Relaxed point defects in Ag2InGaTe2Se2 (C2)

Each is one defect in a periodic cell, named by the atoms that it adds and removes. Nearby atoms may have rearranged, and its site needn't be the most stable one. Unless it was free, the lattice is the bulk crystal's, which may come from another functional.

In in place of one Se atom (Ag12Ga6In7Se11Te12, charge +3), loosely relaxed in r2SCAN+rVV10:
48
Lattice="8.9067 5.9254 4.4916 8.9067 -5.9254 4.4916 8.6755 0 -8.7232" pbc="T T T"
Ag 8.593 -0.001 -8.567
Te 13.298 1.546 -6.373
Se 10.808 -1.487 -4.556
Se 15.342 -1.402 -4.285
In 8.639 -0.075 -4.347
Se 15.315 4.48 -4.339
Ag 12.986 -0.156 -4.23
Ga 15.487 -3.274 -2.878
Ag 11.049 -2.769 -2.294
Ag 20.122 -2.689 -2.242
Te 8.93 1.551 -2.069
Te 13.148 1.575 -2.109
Ga 11.048 3.134 -2.132
Ga 19.789 3.104 -2.106
Ag 15.388 3.152 -2.08
Te 13.316 -4.309 -2.031
Te 17.712 -4.118 -1.953
Te 17.648 1.591 -2.023
Se 6.51 -1.425 -0.207
Se 10.979 4.421 -0.076
In 4.352 0.049 0.01
In 22.039 0.008 0.149
Ag 13.19 5.776 0.095
Se 10.937 -1.593 0.166
Ag 8.721 -0.129 0.202
Ag 18.137 0.204 0.232
Se 19.953 -1.58 0.255
In 12.463 0.444 0.293
Se 15.41 4.405 0.252
In 16.353 -1.97 0.471
Ag 6.732 -2.704 2.074
Te 13.194 -4.277 2.19
Te 8.884 1.708 2.226
Ga 11.021 -2.833 2.262
Ga 15.457 3.127 2.287
Ag 11.215 3.207 2.339
Te 8.924 -4.344 2.395
Te 17.631 1.666 2.415
Ga 6.703 3.12 2.364
Te 13.4 1.538 2.574
Ag 15.489 -3.088 2.958
Se 11.001 -1.464 4.247
In 8.884 0.027 4.415
In 17.732 -0.017 4.625
Se 11.07 4.531 4.649
Ag 13.187 -0.207 4.737
Se 15.53 -1.404 4.884
Te 13.317 1.699 6.685

In in place of one Se atom (Ag12Ga6In7Se11Te12, charge -1), relaxed in r2SCAN+rVV10:
48
Lattice="8.9067 5.9254 4.4916 8.9067 -5.9254 4.4916 8.6755 0 -8.7232" pbc="T T T"
Te 13.149 1.601 -6.458
Se 10.899 -1.515 -4.444
In 8.755 0.003 -4.413
Se 15.438 -1.469 -4.285
Ag 13.153 -0.095 -4.287
Se 15.266 4.37 -4.295
Te 17.47 -4.421 -2.208
Te 13.365 -4.123 -2.087
Ag 19.703 -2.877 -2.116
Ga 11.029 3.011 -2.08
Ag 10.98 -2.774 -2.008
Ga 15.547 -2.464 -2.021
Te 13.086 1.448 -2.011
Te 8.903 1.469 -2.036
Te 17.655 1.564 -1.98
Ag 15.298 3.053 -1.951
Ga 19.822 3.066 -1.981
Se 6.413 -1.57 -0.143
Se 10.982 4.511 -0.149
In 4.325 0 -0.006
In 13.234 -0.486 0.121
Ag 8.506 -0.12 0.202
Ag 18.102 -0.001 0.215
Se 20.04 -1.659 0.326
Se 10.774 -1.475 0.321
In 22.074 0.023 0.299
Se 15.46 4.493 0.285
In 15.842 -1.55 0.499
Te 13.188 -4.291 2.211
Ag 6.673 -2.86 2.184
Te 13.239 1.62 2.193
Te 8.774 1.717 2.213
Ag 11.06 3.252 2.184
Ga 10.976 -2.838 2.281
Te 17.554 1.682 2.307
Ga 15.326 3.093 2.261
Te 8.926 -4.442 2.377
Ga 6.582 3.123 2.353
Ag 15.523 -2.972 2.817
Se 11.036 -1.485 4.32
In 8.883 0.021 4.403
Ag 13.205 0.011 4.381
Ag 22.131 -0.021 4.44
In 17.688 0.002 4.514
Ag 8.881 5.607 4.463
Se 11.157 4.341 4.672
Se 15.481 -1.383 4.868
Te 13.264 1.539 6.686

In in place of one Se atom (Ag12Ga6In7Se11Te12, charge +2, atomic moments summing to 0.6 μB), relaxed in r2SCAN+rVV10:
48
Lattice="8.9067 5.9254 4.4916 8.9067 -5.9254 4.4916 8.6755 0 -8.7232" pbc="T T T"
Te 13.231 1.575 -6.423
Se 10.863 -1.488 -4.539
In 8.715 -0.016 -4.413
Ag 13.102 -0.176 -4.305
Se 15.302 4.369 -4.324
Se 15.381 -1.498 -4.211
Ag 11.059 -2.797 -2.272
Te 17.584 -4.359 -2.188
Ga 15.454 -2.795 -2.182
Te 13.123 1.582 -2.151
Ga 11.027 3.165 -2.174
Ag 19.854 -2.842 -2.118
Te 8.91 1.603 -2.134
Ga 19.829 3.093 -2.081
Te 13.318 -4.295 -2.005
Te 17.667 1.595 -2.016
Ag 15.385 3.139 -1.962
Se 6.552 -1.439 -0.18
Se 10.972 4.385 -0.066
In 4.401 0.049 -0.014
Ag 8.769 -0.088 0.08
Ag 13.136 5.805 0.106
Se 10.948 -1.604 0.195
Se 20.018 -1.519 0.242
In 22.149 0.061 0.191
In 16.038 -1.675 0.324
Ag 18.145 0.194 0.252
In 12.41 0.48 0.251
Se 15.431 4.492 0.291
Ag 6.758 -2.733 2.113
Te 13.23 -4.231 2.199
Te 8.84 1.644 2.218
Ga 11.031 -2.82 2.315
Ga 6.668 3.083 2.338
Ag 11.222 3.054 2.298
Ga 15.474 3.16 2.281
Te 8.951 -4.367 2.394
Te 17.632 1.678 2.417
Te 13.471 1.475 2.528
Ag 15.526 -2.898 2.779
Se 10.992 -1.491 4.327
In 8.839 -0.009 4.433
Ag 8.875 5.657 4.448
In 17.744 -0.02 4.616
Se 11.175 4.433 4.603
Ag 13.177 -0.215 4.728
Se 15.539 -1.406 4.882
Te 13.347 1.682 6.679

In in place of one Te atom (Ag12Ga6In7Se12Te11, charge +1), relaxed in r2SCAN+rVV10:
48
Lattice="8.9067 5.9254 4.4916 8.9067 -5.9254 4.4916 8.6755 0 -8.7232" pbc="T T T"
Te 13.186 1.625 -6.443
In 8.91 -0.122 -4.609
Se 10.929 -1.759 -4.322
Se 15.254 -1.179 -4.256
Ag 12.821 -0.041 -4.287
Se 15.316 4.404 -4.341
In 17.627 -4.211 -2.298
Ga 15.523 -2.572 -2.323
Te 8.877 1.565 -2.285
Te 13.526 -4.308 -2.052
Te 13.129 1.656 -2.14
Ga 10.956 3.101 -2.096
Ag 20.032 -2.512 -2.015
Te 17.716 1.603 -1.995
Ga 19.894 3.025 -1.967
Ag 15.429 3.153 -1.881
Ag 11.133 -2.92 -1.844
Se 6.588 -1.482 -0.091
Se 15.356 -1.512 -0.096
Ag 8.789 -0.071 -0.071
Se 10.954 4.454 -0.054
In 4.475 0.05 -0.021
In 13.239 0.034 0.106
Ag 13.183 5.793 0.061
Ag 17.531 -0.099 0.181
In 22.067 0.025 0.195
Se 11.055 -1.434 0.329
Se 19.864 -1.428 0.367
Se 15.509 4.528 0.368
Te 8.839 1.69 2.103
Te 13.236 -4.281 2.215
Ga 11.069 -2.845 2.303
Ag 15.557 -2.754 2.335
Ag 6.634 -2.675 2.306
Te 17.66 1.621 2.342
Ga 6.668 3.142 2.279
Ga 15.502 3.121 2.339
Te 8.891 -4.29 2.401
Te 13.356 1.602 2.409
Ag 11.123 3.242 2.377
Ag 8.964 5.598 4.289
Se 10.894 -1.521 4.366
In 8.825 0.139 4.384
Ag 13.165 -0.214 4.513
In 17.672 -0.011 4.583
Se 15.514 -1.486 4.716
Se 11.225 4.477 4.773
Te 13.367 1.563 6.619

In in place of one Te atom (Ag12Ga6In7Se12Te11, charge +3), relaxed in r2SCAN+rVV10:
48
Lattice="8.9067 5.9254 4.4916 8.9067 -5.9254 4.4916 8.6755 0 -8.7232" pbc="T T T"
Se 11.044 -1.653 -4.375
Se 15.372 4.49 -4.418
Ag 13.065 -0.02 -4.252
Se 15.38 -1.397 -4.192
In 8.859 -0.499 -3.738
In 17.759 -3.691 -3.109
Te 8.806 1.778 -2.25
Ga 15.122 -2.536 -2.11
Te 13.197 1.659 -2.111
Ga 11.059 3.109 -2.138
Ag 15.444 3.235 -2.078
Ag 11.154 -2.943 -1.973
Ag 20.261 -2.39 -2.045
Te 17.66 1.619 -1.955
Ga 19.804 3.054 -2.01
Te 13.473 -4.481 -1.927
Ag 8.819 -0.03 -0.16
Se 6.614 -1.451 -0.115
Se 15.376 -1.417 -0.029
In 4.476 0.042 0.002
Se 10.946 4.349 -0.033
Se 11.062 -1.431 0.21
Ag 17.629 -0.11 0.173
In 22.098 0.048 0.168
In 13.193 0.092 0.166
Ag 13.154 5.645 0.238
Se 19.92 -1.414 0.358
Se 15.469 4.329 0.392
Te 8.85 1.635 2.104
Te 13.187 -4.312 2.225
Te 8.874 -4.238 2.241
Ga 11.061 -2.83 2.175
Ag 6.56 -2.715 2.207
Te 4.566 1.604 2.294
Te 17.66 1.592 2.34
Ga 6.704 3.109 2.276
Ag 15.354 -2.675 2.353
Ga 15.436 2.987 2.441
Te 13.283 1.535 2.523
Ag 11.084 3.239 2.458
Ag 8.987 5.704 4.167
Se 10.846 -1.561 4.309
In 8.83 0.187 4.428
In 17.701 -0.094 4.521
Ag 13.172 -0.307 4.618
Se 15.524 -1.502 4.732
Se 11.178 4.541 4.773
Te 13.281 1.597 6.618

In in place of one Te atom (Ag12Ga6In7Se12Te11, charge -1), relaxed in r2SCAN+rVV10:
48
Lattice="8.9067 5.9254 4.4916 8.9067 -5.9254 4.4916 8.6755 0 -8.7232" pbc="T T T"
Te 13.227 1.642 -6.352
In 8.601 0.078 -4.897
Se 10.803 -1.529 -4.406
In 17.375 0.07 -4.29
Se 15.363 4.431 -4.323
Ag 12.98 -0.156 -4.242
Se 15.283 -1.406 -4.058
In 18.134 -4.158 -2.671
Te 8.854 1.536 -2.319
Ag 20.205 -2.355 -2.196
Ag 11.065 -2.798 -2.082
Te 13.097 1.626 -2.112
Ga 10.905 3.069 -2.134
Te 13.389 -4.275 -1.98
Ga 15.782 -2.939 -2.037
Te 17.682 1.596 -1.979
Te 22.006 1.577 -1.98
Ga 19.849 3.05 -1.878
Ag 15.382 3.153 -1.872
Se 6.575 -1.453 -0.062
Ag 8.813 -0.049 -0.086
Se 10.906 4.453 -0.095
Se 15.351 -1.517 0.034
In 4.426 0.048 0.081
In 13.245 -0.003 0.136
Ag 13.151 5.794 0.096
Ag 17.547 -0.12 0.19
Se 11.05 -1.468 0.259
Se 19.89 -1.455 0.325
In 22.077 0.02 0.316
Se 15.411 4.487 0.412
Te 8.812 1.645 2.155
Te 13.176 -4.31 2.291
Ga 11.047 -2.797 2.287
Ag 6.608 -2.636 2.335
Te 17.61 1.664 2.324
Ga 6.69 3.142 2.313
Ag 11.071 3.229 2.279
Te 8.878 -4.284 2.352
Ag 15.52 -2.803 2.372
Te 13.311 1.597 2.428
Ga 15.424 3.122 2.374
Se 10.973 -1.286 4.204
Ag 9.066 5.528 4.191
In 17.66 0.017 4.542
Ag 13.298 -0.121 4.592
Se 15.531 -1.501 4.742
Se 11.285 4.329 4.746

In in place of one Te atom (Ag12Ga6In7Se12Te11, charge -3), loosely relaxed in r2SCAN+rVV10:
48
Lattice="8.9067 5.9254 4.4916 8.9067 -5.9254 4.4916 8.6755 0 -8.7232" pbc="T T T"
Te 13.183 1.605 -6.403
In 8.668 0.123 -4.863
Se 10.843 -1.503 -4.448
In 17.515 -0.001 -4.263
Se 15.437 4.544 -4.31
Ag 13.006 -0.09 -4.229
Se 15.314 -1.366 -4.099
In 17.821 -4.141 -2.547
Te 8.899 1.508 -2.211
Ga 15.569 -2.987 -2.123
Ag 10.775 -2.706 -2.084
Ag 19.921 -2.621 -2.062
Te 13.144 1.631 -2.058
Ga 10.936 3.06 -2.079
Te 13.145 -4.13 -1.959
Te 17.7 1.561 -1.952
Ag 15.44 3.228 -1.973
Te 22.034 1.524 -1.9
Ga 19.88 3.022 -1.908
Se 10.982 4.54 -0.124
Se 15.366 -1.556 0.004
Se 6.584 -1.53 -0.044
Ag 8.821 -0.114 -0.022
In 4.399 -0.047 0.099
Ag 13.278 5.868 0.067
Ag 17.618 -0.245 0.166
In 13.283 -0.032 0.178
Se 11.079 -1.491 0.322
Se 19.95 -1.516 0.366
In 22.089 0.008 0.444
Se 15.46 4.469 0.402
Ag 10.987 3.162 2.114
Te 8.75 1.595 2.192
Te 13.244 -4.329 2.335
Ga 11.093 -2.825 2.347
Te 17.486 1.595 2.267
Ag 15.588 -2.777 2.362
Ag 6.687 -2.738 2.368
Ga 6.617 3.134 2.39
Ga 15.352 3.115 2.363
Te 8.971 -4.366 2.452
Te 13.252 1.585 2.454
Se 11.115 -1.338 4.28
Ag 9.163 5.602 4.519
Ag 13.439 -0.111 4.625
In 17.697 0.072 4.58
Se 11.309 4.172 4.651
Se 15.623 -1.541 4.757

In in place of one Te atom (Ag12Ga6In7Se12Te11, charge +2, atomic moments summing to 0.6 μB), relaxed in r2SCAN+rVV10:
48
Lattice="8.9067 5.9254 4.4916 8.9067 -5.9254 4.4916 8.6755 0 -8.7232" pbc="T T T"
In 8.899 -0.123 -4.465
Se 15.323 4.411 -4.351
Se 10.939 -1.737 -4.342
Ag 12.886 -0.064 -4.298
Se 15.3 -1.247 -4.242
In 17.688 -4.2 -2.356
Ga 15.407 -2.579 -2.26
Te 8.856 1.609 -2.244
Te 13.132 1.64 -2.155
Ga 10.978 3.114 -2.104
Te 13.49 -4.354 -2.039
Ag 20.05 -2.515 -2.025
Te 17.697 1.606 -1.995
Ga 19.868 3.023 -1.985
Ag 11.118 -2.917 -1.868
Ag 15.411 3.153 -1.914
Se 6.598 -1.467 -0.107
Se 15.374 -1.499 -0.078
Ag 8.81 -0.072 -0.053
In 4.479 0.053 -0.033
Se 10.949 4.434 -0.046
In 13.23 0.049 0.109
Ag 13.165 5.766 0.096
Ag 17.55 -0.092 0.178
In 22.071 0.016 0.166
Se 11.067 -1.446 0.315
Se 15.509 4.519 0.341
Se 19.865 -1.433 0.354
Te 8.841 1.685 2.109
Te 13.223 -4.282 2.209
Ga 11.063 -2.842 2.301
Ag 6.617 -2.687 2.276
Te 4.522 1.612 2.278
Te 17.663 1.612 2.339
Ga 6.668 3.142 2.271
Ga 15.513 3.125 2.335
Te 8.882 -4.277 2.394
Ag 15.51 -2.741 2.355
Te 13.362 1.619 2.4
Ag 11.116 3.247 2.4
Ag 8.959 5.618 4.289
Se 10.912 -1.515 4.365
In 8.845 0.142 4.395
Ag 13.192 -0.208 4.497
In 17.681 -0.01 4.588
Se 15.517 -1.476 4.719
Se 11.211 4.495 4.768
Te 13.348 1.573 6.604

In in place of one Te atom (Ag12Ga6In7Se12Te11, charge -2, atomic moments summing to 0.5 μB), relaxed in r2SCAN+rVV10:
48
Lattice="8.9067 5.9254 4.4916 8.9067 -5.9254 4.4916 8.6755 0 -8.7232" pbc="T T T"
Te 13.234 1.632 -6.382
In 8.596 0.128 -4.894
Se 10.792 -1.51 -4.455
Se 15.354 4.438 -4.352
In 17.414 0.049 -4.302
Ag 12.962 -0.128 -4.245
Se 15.278 -1.383 -4.099
In 18.035 -4.107 -2.573
Te 8.881 1.531 -2.267
Ga 15.731 -2.934 -2.089
Ag 11.011 -2.758 -2.115
Ag 20.11 -2.448 -2.144
Te 13.114 1.624 -2.096
Ga 10.922 3.078 -2.119
Te 13.337 -4.226 -1.978
Te 17.697 1.578 -1.985
Te 22.023 1.582 -1.962
Ga 19.859 3.054 -1.925
Ag 15.412 3.173 -1.925
Se 6.568 -1.475 -0.08
Ag 8.807 -0.064 -0.05
Se 10.927 4.49 -0.113
Se 15.342 -1.528 0.028
In 4.393 0.009 0.079
Ag 13.173 5.831 0.099
Ag 17.56 -0.171 0.173
In 13.253 -0.008 0.154
Se 11.054 -1.474 0.258
Se 19.918 -1.454 0.348
In 22.082 0.026 0.347
Se 15.411 4.484 0.383
Te 8.82 1.654 2.161
Ag 11.104 3.19 2.197
Te 13.196 -4.302 2.307
Ga 11.043 -2.81 2.285
Ag 6.679 -2.677 2.316
Te 17.593 1.663 2.272
Ga 6.678 3.132 2.298
Ga 15.414 3.123 2.342
Te 8.921 -4.348 2.372
Ag 15.551 -2.795 2.37
Te 13.324 1.571 2.455
Se 11.001 -1.308 4.203
Ag 9.013 5.635 4.446
In 17.674 0.061 4.528
Ag 13.306 -0.144 4.639
Se 15.558 -1.495 4.732
Se 11.256 4.294 4.684

In in place of one Ag atom (Ag11Ga6In7Se12Te12, charge +2), loosely relaxed in r2SCAN+rVV10:
48
Lattice="8.9067 5.9254 4.4916 8.9067 -5.9254 4.4916 8.6755 0 -8.7232" pbc="T T T"
Te 13.23 1.621 -6.373
Se 10.939 -1.496 -4.441
Se 15.372 4.475 -4.401
Ag 13.186 -0.158 -4.283
In 8.75 -0.093 -4.232
Se 15.446 -1.497 -4.11
Ag 11.017 -2.751 -2.066
Ga 15.348 -2.78 -2.074
Te 8.844 1.624 -2.067
Te 13.15 1.593 -2.148
Ga 11.007 3.069 -2.11
Te 13.279 -4.328 -1.984
Te 17.566 -4.304 -2.004
Ag 19.876 -2.746 -2.011
Te 17.647 1.599 -1.955
Ga 19.766 3.069 -1.953
Ag 15.385 3.171 -2.016
Se 6.555 -1.499 -0.073
Se 10.998 4.413 -0.069
Se 15.414 -1.483 -0.02
Ag 8.797 -0.143 0.045
In 4.467 0.079 0.043
In 13.244 0.008 0.125
Ag 13.229 5.751 0.115
Ag 17.662 -0.139 0.185
In 22.014 0.08 0.206
Se 11.075 -1.476 0.296
Se 15.483 4.414 0.346
Se 19.932 -1.496 0.356
Te 13.215 -4.329 2.241
Te 8.849 1.603 2.205
Ga 6.714 3.069 2.214
Te 8.935 -4.303 2.262
Ag 6.606 -2.76 2.282
Ga 11.133 -2.78 2.335
Ag 15.468 -2.754 2.339
Te 17.652 1.628 2.317
Ag 11.094 3.182 2.291
Te 13.344 1.6 2.404
Ga 15.474 3.071 2.375
Se 11.037 -1.498 4.38
Ag 13.273 -0.158 4.505
In 17.726 -0.092 4.468
In 8.9 0.026 4.481
In 8.897 5.912 4.483
Se 15.542 -1.487 4.72
Se 11.117 4.475 4.684
Te 13.264 1.618 6.627

In in place of one Ag atom (Ag11Ga6In7Se12Te12, charge +1, atomic moments summing to 0.6 μB), relaxed in r2SCAN+rVV10:
48
Lattice="8.9067 5.9254 4.4916 8.9067 -5.9254 4.4916 8.6755 0 -8.7232" pbc="T T T"
Te 13.211 1.595 -6.411
Se 10.925 -1.477 -4.452
Se 15.163 4.411 -4.426
Ag 13.17 -0.133 -4.273
In 8.746 -0.035 -4.286
In 17.583 5.685 -4.212
Se 15.432 -1.478 -4.099
Ga 15.348 -2.777 -2.06
Ag 11.005 -2.729 -2.072
Te 8.836 1.607 -2.053
Te 13.122 1.603 -2.125
Ga 10.974 3.082 -2.111
Te 13.261 -4.316 -1.983
Te 17.544 -4.26 -2.033
Ag 19.873 -2.762 -2.049
Te 17.678 1.627 -1.968
Ga 19.829 3.08 -1.973
Ag 15.387 3.164 -2.045
Se 6.677 -1.499 -0.088
Se 10.985 4.445 -0.079
Se 15.393 -1.459 -0.021
In 4.565 0.023 0.041
Ag 8.891 -0.122 0.075
Ag 13.238 5.769 0.124
Ag 17.626 -0.117 0.167
In 13.242 0.037 0.159
In 21.931 0.031 0.241
Se 11.113 -1.49 0.307
Se 19.843 -1.523 0.34
Se 15.497 4.424 0.322
Te 8.805 1.628 2.221
Ga 6.645 3.087 2.215
Te 8.926 -4.287 2.307
Te 13.221 -4.336 2.265
Ga 11.113 -2.81 2.336
Ag 15.471 -2.753 2.314
Ag 6.596 -2.745 2.282
Te 17.657 1.62 2.309
Ag 11.068 3.179 2.261
Te 13.353 1.635 2.427
Ga 15.502 3.091 2.36
Se 11.052 -1.473 4.36
Ag 13.295 -0.136 4.528
In 8.898 0.029 4.482
In 17.721 -0.031 4.521
Se 15.556 -1.485 4.7
Se 11.341 4.394 4.673
Te 13.284 1.587 6.691

One Ag vacancy (Ag31Ga16In16Se32Te32, charge -1), relaxed in r2SCAN+rVV10:
127
Lattice="-8.6755 -11.8508 8.7232 8.6755 -11.8508 -8.7232 8.9837 -11.8508 8.8966" pbc="T T T"
Ag 4.378 -11.98 -4.404
Se 6.624 -13.347 -4.222
Te 8.733 -16.161 -2.185
Ga 6.592 -14.661 -2.179
Te 4.305 -10.253 -2.236
Ga 11.033 -20.608 -2.098
Ag 6.601 -20.497 -2.143
Te 4.447 -16.166 -2.104
Se 2.158 -7.407 -0.151
Se 2.158 -19.292 -0.135
Se 10.991 -19.255 -0.066
Se 6.573 -13.337 -0.123
Ag 4.397 -17.91 0.036
In 0.003 -17.811 0.001
Ag 0.003 -11.981 0.001
In 4.417 -11.847 0.038
Ag 4.434 -6.057 0.02
In 0.004 -5.898 -0.001
Ag 13.263 -17.909 0.139
In 8.833 -17.762 0.084
Ag 8.828 -11.958 0.093
Se 6.674 -19.252 0.238
Se 2.26 -13.344 0.192
Te -0.115 -22.305 1.888
Te -0.02 -10.241 2.144
Ga 2.275 -26.487 2.178
Ag 15.508 -26.344 2.186
Te 8.796 -22.094 2.226
Ga -2.114 -20.67 2.169
Ag 2.066 -20.66 2.214
Te 4.394 -16.173 2.188
Ga 2.245 -14.692 2.224
Ag -2.174 -14.588 2.195
Ag 2.255 -8.653 2.224
Te 0.107 -4.271 2.245
Ag 6.675 -26.46 2.272
Ga 11.084 -26.545 2.303
Te 4.486 -22.077 2.283
Ga 6.641 -20.61 2.266
Ag 11.064 -20.498 2.317
Te 0.097 -16.175 2.256
Ag 6.661 -14.567 2.269
Te 4.517 -10.254 2.314
Te 13.334 -22.077 2.374
Te 8.93 -16.164 2.357
Se -2.159 -19.299 4.203
Se -2.175 -7.399 4.203
Se 2.242 -25.194 4.255
Se 11.078 -25.189 4.332
In 0.098 -23.665 4.292
Se 6.645 -19.262 4.3
Se 2.234 -13.344 4.257
Ag 4.497 -23.825 4.409
Ag 0.094 -17.93 4.389
In -4.31 -17.791 4.363
Ag -4.374 -11.982 4.408
In 0.074 -11.856 4.408
Ag 0.091 -6.023 4.364
In 8.915 -23.71 4.484
Ag 8.891 -17.881 4.531
In 4.475 -17.784 4.453
Ag 4.491 -11.973 4.49
Se 6.754 -25.197 4.641
Se 2.334 -19.317 4.558
Se -2.087 -13.337 4.568
Se 6.746 -13.344 4.646
Se 2.343 -7.402 4.597
Se 11.162 -19.248 4.692
Te 0.044 -16.191 6.54
Te -4.344 -10.225 6.525
Te 8.887 -28.028 6.642
Ag 2.327 -26.417 6.63
Te 0.179 -22.126 6.622
Te 4.464 -22.105 6.581
Ga 2.311 -20.621 6.613
Ag -2.087 -20.533 6.586
Te -4.267 -16.149 6.619
Te 8.88 -16.123 6.649
Ga -2.098 -14.696 6.595
Ag 2.315 -14.607 6.627
Te 4.513 -10.225 6.614
Ag 6.929 -32.504 6.693
Ga 11.102 -32.52 6.732
Te 4.592 -28.022 6.71
Ga 6.741 -26.542 6.675
Ag 11.156 -26.439 6.708
Ga 11.148 -20.603 6.715
Ag 6.727 -20.507 6.676
Te 4.592 -16.177 6.725
Ga 6.715 -14.635 6.725
Ag -6.522 -14.494 6.708
Te 0.198 -10.237 6.666
Te 9.003 -22.095 6.751
Se -2.099 -13.35 8.623
Se 6.854 -13.162 8.628
Se 6.727 -25.194 8.708
Se 2.308 -19.289 8.656
In 0.156 -17.792 8.81
Ag 0.162 -11.988 8.803
In -4.284 -11.888 8.763
In 4.569 -23.7 8.855
Ag 4.554 -17.905 8.878
In 4.605 -11.885 8.857
Se 6.83 -31.14 9.041
Se 2.412 -25.189 9.022
Se -1.994 -19.29 8.97
Se 6.831 -19.257 9.046
Se 2.419 -13.35 8.998
Se -6.533 -13.167 8.995
Te -4.277 -16.177 10.894
Te 4.54 -28.02 11.003
Te 0.131 -22.127 11.006
Ga -2.003 -20.626 11.011
Ag 2.394 -20.533 11.04
Te 4.578 -16.147 11.004
Ga 2.396 -26.514 11.076
Te 4.678 -22.109 11.132
Ga 6.813 -20.604 11.075
Te 0.268 -16.192 11.082
Se 2.365 -25.2 13.119
Se -2.023 -19.318 13.066
Ag 0.217 -17.93 13.233
In -4.159 -17.781 13.166
In 0.215 -23.667 13.335
In 4.626 -17.788 13.258
Se 2.474 -19.296 13.422
Te 0.425 -22.308 15.739
